Relaxed structures: Fd-3m Fe3O4(100) on P4/nmm ThOS(001)

1 cell of Fe3O4(100) on 2 of ThOS(001), with [01-1] along [110]; the film is strained by −4.8% and −4.8% in the plane and +5.2% along its normal. The learned potential PET-MAD placed the film on the substrate, for up to three pairs of terminations. DFT then relaxed up to 6 Å on each side of the interface, with the rest of the substrate held and the rest of the film rigid, and the same atoms of each slab alone.

The interface (18 Fe, 40 O, 16 S and 16 Th atoms), relaxed in r2SCAN+rVV10:
90
Lattice="3.9669 3.9669 0 -3.9669 3.9669 0 0 0 53.76" pbc="T T F"
S -1.99 3.97 7.45
S 1.977 3.97 7.45
Th -0.001 1.981 8.579
Th -0.001 5.948 8.579
O -1.981 1.984 9.91
O -3.965 3.967 9.909
O 0.002 3.967 9.909
O -1.981 5.951 9.91
Th -1.983 3.969 11.25
Th 1.984 3.969 11.25
S 0 1.983 12.337
S 0 5.95 12.337
S -1.983 3.967 14.213
S 1.983 3.967 14.213
Th 0 1.983 15.301
Th 0 5.95 15.301
O 0 0 16.652
O -1.983 1.983 16.652
O 1.983 1.983 16.652
O 0 3.967 16.652
Th -1.983 3.967 18.003
Th 1.983 3.967 18.003
S 0 1.983 19.09
S 0 5.95 19.09
S -1.983 3.967 20.966
S 1.983 3.967 20.966
Th 0 1.983 22.054
Th 0 5.95 22.054
O 0 0 23.405
O -1.983 1.983 23.405
O 1.983 1.983 23.405
O 0 3.967 23.405
Th -1.983 3.967 24.756
Th 1.983 3.967 24.756
S 0 1.983 25.843
S 0 5.95 25.843
S -1.983 3.967 27.719
S 1.983 3.967 27.719
Th 0.002 1.984 28.762
Th 0.001 5.949 28.757
O 0.003 0.006 30.142
O -1.975 1.985 30.142
O -0.001 3.97 30.159
O -1.979 5.947 30.157
Th -1.998 3.952 31.451
Th 1.982 3.962 31.469
S 0.01 5.953 32.547
S 0.004 1.982 32.678
Fe 0.526 6.544 34.693
Fe 2.092 4.065 35.197
O 2.14 2.17 35.254
O 0.171 4.068 35.303
Fe 0.141 2.141 35.407
O 0.072 0.188 35.507
O -1.858 2.041 35.454
Fe -0.903 5.059 36.453
Fe -1.796 2.105 37.536
O 0.196 2.108 37.487
Fe -3.831 4.068 37.72
O -1.864 4.055 37.712
O 2.187 4.154 37.653
O 0.138 6.045 37.67
Fe 1.128 3.118 38.724
O -1.848 2.191 39.738
Fe 0.162 6.146 39.697
O 0.183 0.194 39.773
Fe -1.788 4.132 39.874
O 0.176 4.152 39.935
O -1.795 6.095 39.921
Fe -0.86 1.178 40.931
Fe 2.116 2.17 42.027
O -1.814 4.191 41.986
Fe 0.132 4.154 42.027
O 0.095 6.099 41.986
O 0.17 2.208 42.069
O 2.078 4.116 42.069
Fe -2.843 3.162 43.123
Fe 0.132 2.17 44.219
O 2.078 2.208 44.177
O 0.17 4.116 44.177
Fe 2.116 4.154 44.219
O 0.095 0.224 44.26
O -1.814 2.133 44.26
Fe -0.86 5.145 45.314
Fe 0.132 0.187 46.41
O 0.095 2.133 46.369
Fe -1.851 2.17 46.41
O 2.153 4.191 46.369
O -1.889 4.116 46.452
O 0.17 6.175 46.452

The strained slab of Fd-3m Fe3O4(100) alone (18 Fe and 24 O atoms), relaxed in r2SCAN+rVV10:
42
Lattice="3.9669 3.9669 0 -3.9669 3.9669 0 0 0 25.6" pbc="T T F"
Fe -2.32 3.625 7.179
O -0.108 3.854 7.533
O -2.061 5.786 7.505
Fe 1.877 3.808 7.831
O 3.894 3.961 7.84
O 1.993 5.852 7.773
Fe 0.015 1.975 8.039
Fe -0.937 4.982 8.815
Fe -1.924 1.999 9.929
O 2.043 3.984 9.878
O 0.084 1.984 9.98
Fe -3.907 3.937 10.101
O -1.936 3.964 10.085
O 0.032 5.932 10.063
Fe 1.058 3.027 11.15
O -1.938 2.071 12.118
Fe 0.076 6.038 12.091
O 0.06 0.072 12.152
Fe -1.888 4.022 12.258
O 0.093 4.052 12.338
O -1.884 5.981 12.315
Fe -0.959 1.066 13.327
Fe 2.016 2.057 14.423
Fe 0.032 4.041 14.423
O -1.914 4.078 14.382
O -0.005 5.987 14.382
O 0.07 2.095 14.464
O 1.978 4.003 14.464
Fe -2.943 3.049 15.519
Fe 0.032 2.057 16.614
O 1.978 2.095 16.573
O 0.07 4.003 16.573
Fe 2.016 4.041 16.614
O -0.005 0.112 16.656
O -1.914 2.02 16.656
Fe -0.959 5.033 17.71
Fe 0.032 0.074 18.806
O -0.005 2.02 18.765
Fe -1.951 2.057 18.806
O -1.989 4.003 18.848
O 2.053 4.078 18.765
O 0.07 6.062 18.848

The interface (18 Fe, 40 O, 16 S and 16 Th atoms), relaxed in r2SCAN+rVV10:
90
Lattice="3.9669 3.9669 0 -3.9669 3.9669 0 0 0 53.76" pbc="T T F"
S -1.99 3.97 7.066
S 1.977 3.97 7.066
Th -0.001 1.981 8.195
Th -0.001 5.948 8.195
O -1.981 1.984 9.527
O -3.965 3.967 9.525
O 0.002 3.967 9.525
O -1.981 5.951 9.527
Th -1.983 3.969 10.867
Th 1.984 3.969 10.867
S 0 1.983 11.953
S 0 5.95 11.953
S -1.983 3.967 13.83
S 1.983 3.967 13.83
Th 0 1.983 14.917
Th 0 5.95 14.917
O 0 0 16.268
O -1.983 1.983 16.268
O 1.983 1.983 16.268
O 0 3.967 16.268
Th -1.983 3.967 17.619
Th 1.983 3.967 17.619
S 0 1.983 18.706
S 0 5.95 18.706
S -1.983 3.967 20.583
S 1.983 3.967 20.583
Th 0 1.983 21.67
Th 0 5.95 21.67
O 0 0 23.021
O -1.983 1.983 23.021
O 1.983 1.983 23.021
O 0 3.967 23.021
Th -1.983 3.967 24.372
Th 1.983 3.967 24.372
S 0 1.983 25.459
S 0 5.95 25.459
S -1.983 3.967 27.336
S 1.983 3.967 27.336
Th 0 1.984 28.376
Th 0 5.951 28.418
O 0.002 0.019 29.766
O -1.965 1.986 29.766
O 1.964 1.982 29.765
O -0.002 3.948 29.765
Th -1.981 3.97 31.107
Th 1.985 3.969 31.074
S -0.006 5.944 32.199
S 0.003 1.987 32.294
Fe -0.087 1.897 34.816
O 3.774 3.945 34.923
O 1.958 5.755 34.925
O 1.857 2.059 35.088
O 0.067 3.84 35.085
Fe 1.909 3.895 35.089
Fe 0.85 6.803 35.974
O -0.09 1.895 37.046
Fe -0.114 3.866 37.053
Fe -2.086 5.836 37.061
O -2.103 3.847 37.222
O 1.87 3.855 37.156
O -0.11 5.842 37.261
Fe 2.9 4.885 38.253
O -0.128 3.862 39.22
O -2.089 5.825 39.219
Fe -2.096 3.855 39.296
Fe -0.111 5.84 39.34
O 1.862 5.856 39.44
O -0.094 7.813 39.44
Fe 0.875 2.861 40.42
O -2.137 3.815 41.474
Fe 3.85 3.853 41.516
Fe 1.867 5.836 41.516
O -0.079 5.873 41.474
O -0.154 1.832 41.557
O 1.905 3.89 41.557
Fe -1.108 4.844 42.611
Fe -0.116 1.869 43.707
O 1.83 1.907 43.749
O -0.079 3.815 43.749
Fe 1.867 3.853 43.707
O 3.813 3.89 43.666
O 1.904 5.798 43.666
Fe 0.875 6.828 44.803
O -0.079 1.907 45.857
Fe 1.867 1.869 45.899
O 1.83 3.815 45.857
O -2.062 3.89 45.94
Fe -0.116 3.853 45.899
O -0.154 5.798 45.94
Fe 2.859 4.844 46.995

The strained slab of Fd-3m Fe3O4(100) alone (18 Fe and 24 O atoms), relaxed in r2SCAN+rVV10:
42
Lattice="3.9669 3.9669 0 -3.9669 3.9669 0 0 0 25.6" pbc="T T F"
O 3.791 3.931 6.73
O 1.939 5.782 6.73
Fe -0.121 1.87 6.888
O 1.809 1.945 6.941
O -0.046 3.8 6.944
Fe 1.883 3.875 6.889
Fe 0.882 6.839 7.769
O -0.103 1.886 8.932
Fe -0.136 3.891 8.895
O 1.869 3.857 8.934
Fe -2.064 5.819 8.892
O -2.109 3.848 9.108
O -0.093 5.863 9.109
Fe 2.866 4.856 10.105
O -0.115 3.871 11.073
O -2.085 5.84 11.073
Fe -2.093 3.863 11.159
Fe -0.108 5.849 11.159
O 1.864 5.859 11.297
O -0.098 7.82 11.297
Fe 0.884 2.873 12.273
O -2.129 3.827 13.327
O -0.07 5.886 13.327
O -0.145 1.844 13.41
O 1.913 3.902 13.41
Fe 3.859 3.865 13.369
Fe 1.876 5.848 13.369
Fe -1.099 4.856 14.464
O 3.822 3.902 15.519
O 1.913 5.811 15.519
Fe -0.108 1.881 15.56
O 1.838 1.919 15.602
O -0.07 3.827 15.602
Fe 1.876 3.865 15.56
Fe 0.884 6.84 16.656
O -0.07 1.919 17.71
O 1.838 3.827 17.71
Fe 1.876 1.881 17.752
O -2.054 3.902 17.793
Fe -0.108 3.865 17.752
O -0.145 5.811 17.793
Fe 2.867 4.856 18.848
